Relaxed surfaces of Pt3GaGe5 (Pmn21)

Miller indices refer to the conventional cell with roughly a = 8.7 Å, b = 5.8 Å, c = 6.2 Å. A slab's termination, or an adsorbate's site, needn't be the most stable one. Unless it was free, the lattice is the bulk crystal's, which may come from another functional.

A (310) slab (8 Ga, 40 Ge and 24 Pt atoms), relaxed in r2SCAN:
72
Lattice="6.1847 0 0 0 19.6775 0 0 0 22.9772" pbc="T T F"
Ge 3.873 11.146 7.061
Ge 5.341 14.317 7.151
Pt 6.087 16.634 7.241
Ge 3.842 17.636 7.154
Ge 5.37 7.824 7.311
Ga 5.31 1.276 7.422
Ge 3.918 4.436 7.411
Pt 3.114 13.403 7.536
Ge 2.194 15.758 7.533
Pt 6.076 10.154 7.58
Ge 0.81 12.476 7.634
Pt 3.17 6.773 7.691
Ga 2.24 9.161 7.728
Pt 3.067 0.184 7.784
Pt 6.182 3.569 7.819
Ge 0.832 5.936 7.885
Ge 0.77 18.863 7.938
Ge 2.272 2.563 7.978
Ga 5.431 16.147 9.618
Ge 3.904 12.652 9.722
Ge 5.406 9.4 9.822
Ge 3.842 6.096 9.933
Pt 3.058 15.135 9.864
Ge 5.457 2.823 10.036
Ge 3.969 19.2 9.951
Pt 0.045 11.784 10.053
Pt 3.103 8.494 10.16
Pt 0.013 5.254 10.26
Ge 0.731 14.187 10.337
Pt 0.104 18.454 10.334
Pt 3.162 1.874 10.365
Ge 2.321 10.838 10.449
Ge 0.801 7.587 10.542
Ga 2.308 4.225 10.622
Ge 2.364 17.421 10.579
Ge 0.854 1.04 10.858
Ge 3.947 13.975 12.119
Ge 3.893 7.427 12.435
Ga 5.401 10.79 12.355
Ge 5.456 17.271 12.398
Ge 5.414 4.177 12.528
Ge 3.824 0.828 12.64
Pt 0.07 13.14 12.612
Pt 3.196 16.238 12.643
Pt 3.105 9.76 12.717
Pt 0.011 6.52 12.818
Pt 3.137 3.23 12.924
Ge 2.365 12.191 12.941
Ge 0.749 8.919 13.045
Ge 0.877 15.492 13.026
Pt 6.15 19.557 13.113
Ge 2.314 5.615 13.155
Ge 0.812 2.363 13.256
Ga 2.338 18.545 13.359
Ge 5.364 12.451 15
Ge 3.862 15.829 15.039
Ge 3.925 9.078 15.092
Ga 5.333 5.853 15.249
Pt 3.089 11.445 15.158
Pt 6.16 14.831 15.193
Ge 3.903 2.538 15.343
Pt 0.077 8.242 15.286
Pt 0.022 1.611 15.441
Pt 2.984 4.86 15.397
Ge 5.286 18.934 15.445
Ge 0.825 10.578 15.566
Ga 2.218 13.739 15.555
Ge 2.278 7.191 15.666
Pt 2.994 18.058 15.736
Ge 2.249 0.697 15.826
Ge 0.749 17.056 15.823
Ge 0.781 3.869 15.916

A (001) slab (4 Ga, 20 Ge and 12 Pt atoms), relaxed in r2SCAN with the first 18 atoms held:
36
Lattice="5.8728 0 0 0 8.763 0 0 0 25.0614" pbc="T T F"
Ga 5.424 0 10.202
Ge 5.406 2.91 10.216
Ge 5.406 5.853 10.216
Pt 1.488 1.484 11.004
Pt 1.486 4.382 10.952
Pt 1.488 7.279 11.004
Ge 3.403 0 11.69
Ge 3.428 2.933 11.767
Ge 3.428 5.83 11.767
Ge 0.467 1.471 13.308
Ga 0.449 4.382 13.295
Ge 0.467 7.292 13.308
Pt 4.387 0 14.044
Pt 4.385 2.897 14.097
Pt 4.385 5.866 14.097
Ge 2.469 4.382 14.783
Ge 2.445 1.449 14.859
Ge 2.445 7.314 14.859
Ge 0.406 1.392 7.097
Ge 0.406 7.371 7.097
Ga 0.426 4.382 7.552
Pt 4.362 0 7.964
Pt 4.417 2.8 7.965
Pt 4.417 5.963 7.965
Ge 2.405 1.439 8.632
Ge 2.605 4.382 8.643
Ge 2.405 7.324 8.632
Ga 5.576 0 16.34
Ge 5.367 2.911 16.439
Ge 5.367 5.852 16.439
Pt 1.452 4.382 17.023
Pt 1.537 1.59 17.13
Pt 1.537 7.173 17.13
Ge 3.367 0 17.48
Ge 3.372 3.025 17.973
Ge 3.372 5.738 17.973

A (011) slab (6 Ga, 30 Ge and 18 Pt atoms), relaxed in r2SCAN with the first 18 atoms held:
54
Lattice="8.5288 0 0 0 8.763 0 0 0 26.6297" pbc="T T F"
Ga 2.428 0 11.372
Ge 2.451 2.91 11.369
Ge 2.451 5.853 11.369
Ge 7.857 1.449 12.418
Ge 7.785 4.382 12.384
Ge 7.857 7.314 12.418
Pt 5.928 0 13.266
Pt 1.677 1.484 13.329
Pt 5.968 2.897 13.301
Pt 1.64 4.382 13.291
Pt 5.968 5.866 13.301
Pt 1.677 7.279 13.329
Ge 4.05 1.471 14.175
Ga 4.053 4.382 14.153
Ge 4.05 7.292 14.175
Ge 0.855 0 15.191
Ge 0.893 2.933 15.261
Ge 0.893 5.83 15.261
Ga 7.448 0 7.642
Ge 7.472 2.922 7.733
Ge 7.472 5.841 7.733
Ge 3.296 1.455 8.356
Ge 3.269 4.382 8.372
Ge 3.296 7.308 8.356
Pt 1.338 0 9.001
Pt 5.663 1.497 9.049
Pt 5.663 7.266 9.049
Pt 1.361 2.897 9.063
Pt 5.636 4.382 9.053
Pt 1.361 5.866 9.063
Ge 8.034 1.46 9.986
Ga 8.037 4.382 10.002
Ge 8.034 7.303 9.986
Ge 4.875 0 10.923
Ge 4.919 2.927 11.005
Ge 4.919 5.836 11.005
Ga 6.924 0 15.631
Ge 6.951 2.887 15.62
Ge 6.951 5.876 15.62
Ge 3.853 1.442 16.609
Ge 3.769 4.382 16.576
Ge 3.853 7.321 16.609
Pt 1.983 0 17.545
Pt 6.165 4.382 17.496
Pt 6.187 1.48 17.617
Pt 2.024 2.873 17.556
Pt 2.024 5.89 17.556
Pt 6.187 7.283 17.617
Ga 0.036 4.382 18.066
Ge 0.04 1.478 18.282
Ge 0.04 7.285 18.282
Ge 4.449 0 18.928
Ge 4.4 2.961 18.903
Ge 4.4 5.802 18.903

A (100) slab (8 Ga, 40 Ge and 24 Pt atoms), relaxed in r2SCAN:
72
Lattice="6.1847 0 0 0 11.7457 0 0 0 31.746" pbc="T T F"
Ge 3.955 8.472 7.043
Pt 6.132 7.423 7.126
Ga 2.203 6.39 7.193
Ge 5.411 5.493 8.426
Ge 0.81 9.244 8.48
Ge 0.894 3.573 8.654
Pt 3.114 4.615 8.689
Pt 3.148 10.047 8.683
Ge 5.352 11.139 8.717
Ge 2.326 0.447 9.74
Pt 0.019 1.488 9.651
Ge 3.883 2.475 9.773
Pt 0.022 7.317 10.129
Ge 2.309 6.328 10.219
Ge 3.9 8.271 10.169
Ge 0.743 3.188 11.444
Ga 5.454 5.266 11.413
Ge 0.667 9.395 11.395
Pt 3.105 4.211 11.525
Pt 3.029 10.387 11.497
Ga 5.393 11.496 11.47
Ge 2.325 6.303 12.938
Pt 0.017 7.352 12.925
Ge 3.864 8.34 12.899
Ge 2.309 0.482 12.981
Ge 3.9 2.391 12.976
Pt 0.03 1.483 13.125
Ge 5.395 5.408 14.349
Pt 3.085 4.405 14.395
Ge 0.792 9.285 14.363
Pt 3.124 10.23 14.381
Ge 5.42 11.262 14.44
Ge 0.767 3.433 14.483
Ga 2.306 0.442 15.842
Pt 6.148 7.35 15.759
Ge 3.792 2.465 15.857
Ga 2.306 6.315 15.904
Ge 3.792 8.338 15.889
Pt 6.148 1.478 15.987
Ge 5.42 5.389 17.307
Ge 0.767 9.306 17.263
Ge 0.792 3.412 17.383
Pt 3.124 4.357 17.365
Pt 3.085 10.278 17.351
Ge 5.395 11.281 17.397
Pt 0.03 7.356 18.621
Ge 2.325 0.43 18.808
Pt 0.017 1.479 18.821
Ge 3.864 2.468 18.847
Ge 2.309 6.355 18.765
Ge 3.9 8.263 18.77
Pt 3.029 4.514 20.249
Pt 3.105 10.084 20.221
Ga 5.393 5.623 20.276
Ge 0.743 9.061 20.302
Ga 5.454 11.139 20.333
Ge 0.667 3.522 20.351
Ge 2.309 0.456 21.528
Pt 0.022 1.444 21.617
Ge 3.9 2.398 21.577
Ge 2.326 6.32 22.006
Ge 3.883 8.348 21.973
Pt 0.019 7.361 22.095
Ge 5.352 5.266 23.029
Pt 3.148 4.174 23.063
Ge 0.894 9.446 23.092
Pt 3.114 10.488 23.057
Ge 0.81 3.371 23.266
Ge 5.411 11.366 23.32
Ga 2.203 0.517 24.553
Pt 6.132 1.55 24.62
Ge 3.955 2.599 24.703
